Relaxed point defects in CaCN2 (R-3m)

Each is one defect in a periodic cell, named by the atoms that it adds and removes. Nearby atoms may have rearranged, and its site needn't be the most stable one. Unless it was free, the lattice is the bulk crystal's, which may come from another functional.

One N vacancy (C16Ca16N31, charge +1), relaxed in r2SCAN+rVV10:
63
Lattice="7.3198 -4.2261 -4.9319 0 8.4522 -4.9319 7.3198 4.2261 4.9319" pbc="T T T"
C 7.32 -0.01 -7.387
C 3.651 6.345 -7.387
C 10.99 6.345 -7.387
C 5.519 3.187 -7.344
C 9.122 3.187 -7.345
C 7.321 6.305 -7.344
N 7.32 -0.014 -6.156
N 3.649 6.35 -6.157
N 10.991 6.349 -6.156
N 5.535 3.2 -6.109
N 9.106 3.2 -6.11
N 7.32 6.291 -6.109
Ca 7.321 -4.225 -4.93
Ca 5.493 -1.068 -4.913
Ca 9.149 -1.067 -4.912
Ca 7.321 2.038 -4.945
Ca 3.661 2.114 -4.908
Ca 10.978 2.113 -4.908
Ca 1.82 5.291 -4.913
Ca 5.426 5.32 -4.938
Ca 9.215 5.321 -4.938
Ca 12.818 5.29 -4.914
Ca 3.648 8.456 -4.914
Ca 7.32 8.452 -4.906
Ca 10.991 8.458 -4.913
N 5.501 1.064 -3.682
N 9.139 1.064 -3.682
N 3.673 4.226 -3.681
N 10.968 4.226 -3.68
N 5.494 7.381 -3.679
N 9.147 7.381 -3.681
N 7.321 -2.124 -3.641
N 1.824 7.397 -3.642
N 12.816 7.397 -3.641
C 7.321 4.222 -2.856
C 5.494 1.059 -2.451
C 9.146 1.059 -2.451
C 3.663 4.228 -2.45
C 10.977 4.229 -2.449
C 5.491 7.392 -2.449
C 9.149 7.392 -2.45
N 7.318 4.228 -1.678
N 1.825 1.057 -1.259
N 12.814 1.058 -1.259
N 7.32 10.575 -1.26
N 5.49 1.059 -1.221
N 9.15 1.059 -1.221
N 3.66 4.23 -1.22
N 10.98 4.231 -1.219
N 5.491 7.398 -1.218
N 9.149 7.398 -1.22
Ca 5.45 3.145 0.004
Ca 9.19 3.146 0.004
Ca 7.321 6.386 0.006
N 3.669 2.115 1.247
N 10.972 2.115 1.247
N 7.32 2.16 1.208
N 5.534 5.256 1.21
N 9.106 5.255 1.209
N 7.32 8.446 1.247
C 7.32 2.145 2.442
C 5.517 5.268 2.444
C 9.123 5.268 2.443

One N vacancy (C16Ca16N31, charge -1, atomic moments summing to 1 μB), loosely relaxed in r2SCAN+rVV10:
63
Lattice="7.3198 -4.2261 -4.9319 0 8.4522 -4.9319 7.3198 4.2261 4.9319" pbc="T T T"
Ca 7.319 4.232 -9.846
C 3.661 6.339 -7.386
C 10.978 6.338 -7.385
C 5.525 3.19 -7.332
C 9.115 3.19 -7.331
C 7.32 6.299 -7.326
N 7.319 0.034 -6.158
N 3.673 6.331 -6.153
N 10.969 6.331 -6.152
N 5.535 3.201 -6.101
N 9.104 3.2 -6.101
N 7.319 6.281 -6.096
Ca 5.5 -1.068 -4.926
Ca 9.14 -1.069 -4.927
Ca 3.661 2.117 -4.915
Ca 10.979 2.115 -4.914
Ca 1.822 5.285 -4.921
Ca 12.819 5.287 -4.922
Ca 7.321 8.442 -4.914
Ca 7.322 2.169 -4.739
Ca 5.552 5.258 -4.707
Ca 9.082 5.253 -4.693
N 5.458 1.01 -3.683
N 9.185 1.003 -3.686
N 3.594 4.213 -3.679
N 11.056 4.212 -3.68
N 5.447 7.475 -3.688
N 9.193 7.478 -3.687
N 7.32 -2.128 -3.628
N 1.811 7.4 -3.633
N 12.831 7.401 -3.634
C 7.345 4.313 -2.903
C 5.471 1.008 -2.454
C 9.17 1.004 -2.457
C 0 4.218 -2.461
C 3.607 4.231 -2.45
C 11.036 4.231 -2.452
C 5.447 7.448 -2.46
C 9.192 7.448 -2.459
N 7.302 4.175 -1.592
N 1.806 1.054 -1.271
N 12.834 1.057 -1.268
N 7.322 10.584 -1.261
N 5.482 1.01 -1.226
N 9.157 1.009 -1.228
N 3.62 4.247 -1.221
N 11.017 4.247 -1.223
N 5.449 7.423 -1.231
N 9.189 7.421 -1.23
Ca 5.555 3.202 -0.163
Ca 9.08 3.201 -0.175
Ca 7.319 6.246 -0.208
Ca 3.635 0.003 0.001
Ca 11.003 0.003 0.002
N 3.669 2.12 1.245
N 10.967 2.123 1.244
N 7.322 2.151 1.207
N 5.534 5.259 1.201
N 9.106 5.255 1.197
N 7.321 8.406 1.238
C 7.322 2.145 2.437
C 5.528 5.269 2.43
C 9.112 5.266 2.427

One N vacancy (C16Ca16N31, charge -3), loosely relaxed in r2SCAN+rVV10:
63
Lattice="7.3198 -4.2261 -4.9319 0 8.4522 -4.9319 7.3198 4.2261 4.9319" pbc="T T T"
C 7.308 0.11 -7.312
C 5.557 3.21 -7.305
C 9.12 3.219 -7.29
C 3.73 6.29 -7.331
C 7.339 6.291 -7.288
N 11.119 6.42 -6.201
N 7.283 0.079 -6.074
N 5.545 3.204 -6.075
N 9.108 3.235 -6.062
N 3.707 6.282 -6.093
N 7.334 6.284 -6.06
Ca 5.498 -1.043 -4.86
Ca 10.983 2.142 -4.88
Ca 1.831 5.281 -4.887
Ca 7.361 8.432 -4.858
Ca 7.351 2.263 -4.577
Ca 5.614 5.239 -4.609
Ca 9.005 5.201 -4.407
N 9.212 0.912 -3.703
N 3.639 4.159 -3.653
N 11.184 4.257 -3.678
N 5.393 7.503 -3.698
N 9.312 7.519 -3.682
N 7.337 -2.144 -3.594
N 5.416 1.082 -3.638
N 1.82 7.42 -3.596
N 12.882 7.437 -3.609
C 7.568 4.337 -2.755
C 9.185 0.922 -2.476
C 11.1 4.232 -2.452
C 9.156 7.401 -2.457
C 5.396 7.489 -2.471
C 5.445 1.006 -2.408
C 3.585 4.214 -2.423
N 6.81 3.945 -1.656
N 1.792 1.032 -1.424
N 12.889 1.113 -1.272
N 7.39 10.619 -1.276
N 5.475 0.911 -1.187
N 9.159 0.938 -1.248
N 11.092 4.212 -1.219
N 3.509 4.279 -1.202
N 5.401 7.473 -1.243
N 9.167 7.498 -1.218
Ca 8.867 3.276 -0.653
Ca 7.287 6.027 -0.662
Ca 5.475 3.167 -0.096
Ca 0.023 0.016 -0.003
Ca 3.599 -0.02 -0.049
Ca 11.042 0.046 0
Ca 1.776 3.125 -0.049
Ca 10.946 6.326 -0.015
Ca 5.558 9.544 0.004
N 9.012 5.199 1.04
N 3.55 2.048 1.214
N 7.361 2.142 1.19
N 5.529 5.296 1.195
N 11.076 2.078 1.306
N 7.341 8.599 1.326
C 9.052 5.222 2.266
C 3.671 2.119 2.443
C 7.379 2.159 2.416
C 5.557 5.319 2.421

One N vacancy (C16Ca16N31, charge -2, atomic moments summing to 0.5 μB), loosely relaxed in r2SCAN+rVV10:
63
Lattice="7.3198 -4.2261 -4.9319 0 8.4522 -4.9319 7.3198 4.2261 4.9319" pbc="T T T"
Ca 7.32 4.232 -9.854
C 7.319 0.03 -7.372
C 10.962 6.327 -7.388
C 5.526 3.199 -7.32
C 9.127 3.208 -7.316
C 7.33 6.297 -7.3
N 3.691 6.3 -6.161
N 11.018 6.356 -6.16
N 7.305 0.032 -6.132
N 5.528 3.199 -6.089
N 9.129 3.22 -6.088
N 7.338 6.278 -6.071
Ca 5.481 -1.053 -4.899
Ca 3.657 2.122 -4.915
Ca 10.988 2.13 -4.903
Ca 1.84 5.297 -4.885
Ca 7.329 8.44 -4.896
Ca 7.349 2.187 -4.718
Ca 5.611 5.248 -4.637
Ca 9.005 5.221 -4.503
N 9.195 0.986 -3.706
N 5.456 1.067 -3.663
N 11.107 4.215 -3.663
N 5.4 7.499 -3.712
N 9.261 7.544 -3.688
N 7.318 -2.126 -3.604
N 3.646 4.19 -3.649
N 1.808 7.415 -3.621
N 12.843 7.421 -3.623
C 7.496 4.447 -2.765
C 9.179 0.971 -2.478
C 5.413 7.472 -2.485
C 9.224 7.484 -2.46
C 10.978 10.556 -2.463
C 5.455 1.014 -2.432
C 3.62 4.212 -2.419
C 11.068 4.235 -2.437
N 7.047 3.921 -1.6
N 1.782 1.062 -1.356
N 9.165 0.962 -1.251
N 12.86 1.097 -1.282
N 5.42 7.452 -1.256
N 5.451 0.948 -1.208
N 3.592 4.239 -1.193
N 11.036 4.251 -1.207
N 9.23 7.484 -1.228
N 7.346 10.596 -1.244
Ca 7.309 6.088 -0.559
Ca 8.999 3.175 -0.298
Ca 5.549 3.16 -0.099
Ca 3.598 -0.025 -0.034
Ca 11.031 0.029 -0.018
Ca 1.802 3.147 -0.016
Ca 5.521 9.524 0.017
N 9.056 5.252 1.11
N 3.593 2.076 1.24
N 7.34 2.111 1.226
N 10.946 2.139 1.236
N 5.553 5.291 1.185
N 7.336 8.49 1.264
C 9.07 5.269 2.338
C 5.553 5.308 2.411
C 7.345 2.13 2.454

One N vacancy (C16Ca16N31, atomic moments summing to 0.4 μB), loosely relaxed in r2SCAN+rVV10:
63
Lattice="7.3198 -4.2261 -4.9319 0 8.4522 -4.9319 7.3198 4.2261 4.9319" pbc="T T T"
Ca 7.321 4.219 -9.852
C 3.671 6.329 -7.378
C 10.97 6.329 -7.379
C 5.513 3.191 -7.345
C 9.128 3.19 -7.346
C 7.32 6.298 -7.333
N 7.32 -0.037 -6.174
N 5.529 3.2 -6.113
N 9.112 3.198 -6.114
N 3.709 6.316 -6.147
N 7.32 6.289 -6.1
N 10.932 6.316 -6.147
Ca 5.491 -1.082 -4.914
Ca 9.151 -1.081 -4.913
Ca 3.664 2.115 -4.914
Ca 7.321 2.056 -4.901
Ca 10.974 2.113 -4.914
Ca 1.839 5.287 -4.918
Ca 12.801 5.289 -4.917
Ca 7.321 8.454 -4.918
Ca 5.528 5.286 -4.788
Ca 9.113 5.286 -4.789
N 5.49 1.03 -3.694
N 9.151 1.029 -3.694
N 3.658 4.213 -3.667
N 10.982 4.212 -3.668
N 5.457 7.456 -3.687
N 9.183 7.455 -3.688
N 7.32 -2.137 -3.632
N 1.826 7.402 -3.647
N 12.815 7.403 -3.645
C 7.318 4.463 -2.817
C 5.492 1.037 -2.463
C 9.149 1.037 -2.463
C 5.453 7.439 -2.459
C 9.187 7.439 -2.46
C 3.648 4.222 -2.437
C 10.992 4.222 -2.438
N 7.32 4.173 -1.616
N 1.817 1.048 -1.269
N 12.823 1.048 -1.269
N 7.32 10.567 -1.25
N 5.489 1.044 -1.234
N 9.152 1.044 -1.234
N 3.645 4.233 -1.208
N 10.994 4.232 -1.208
N 5.451 7.42 -1.229
N 9.188 7.419 -1.23
Ca 5.514 3.168 -0.066
Ca 9.127 3.167 -0.066
Ca 7.321 6.337 -0.131
Ca 3.651 0.002 -0.005
Ca 10.988 0.002 -0.004
N 7.32 2.152 1.219
N 5.542 5.268 1.199
N 9.099 5.267 1.199
N 7.32 8.419 1.225
N 3.69 2.118 1.253
N 10.951 2.119 1.253
C 5.526 5.27 2.431
C 9.114 5.269 2.431
C 7.32 2.136 2.451
C 7.32 8.414 2.456
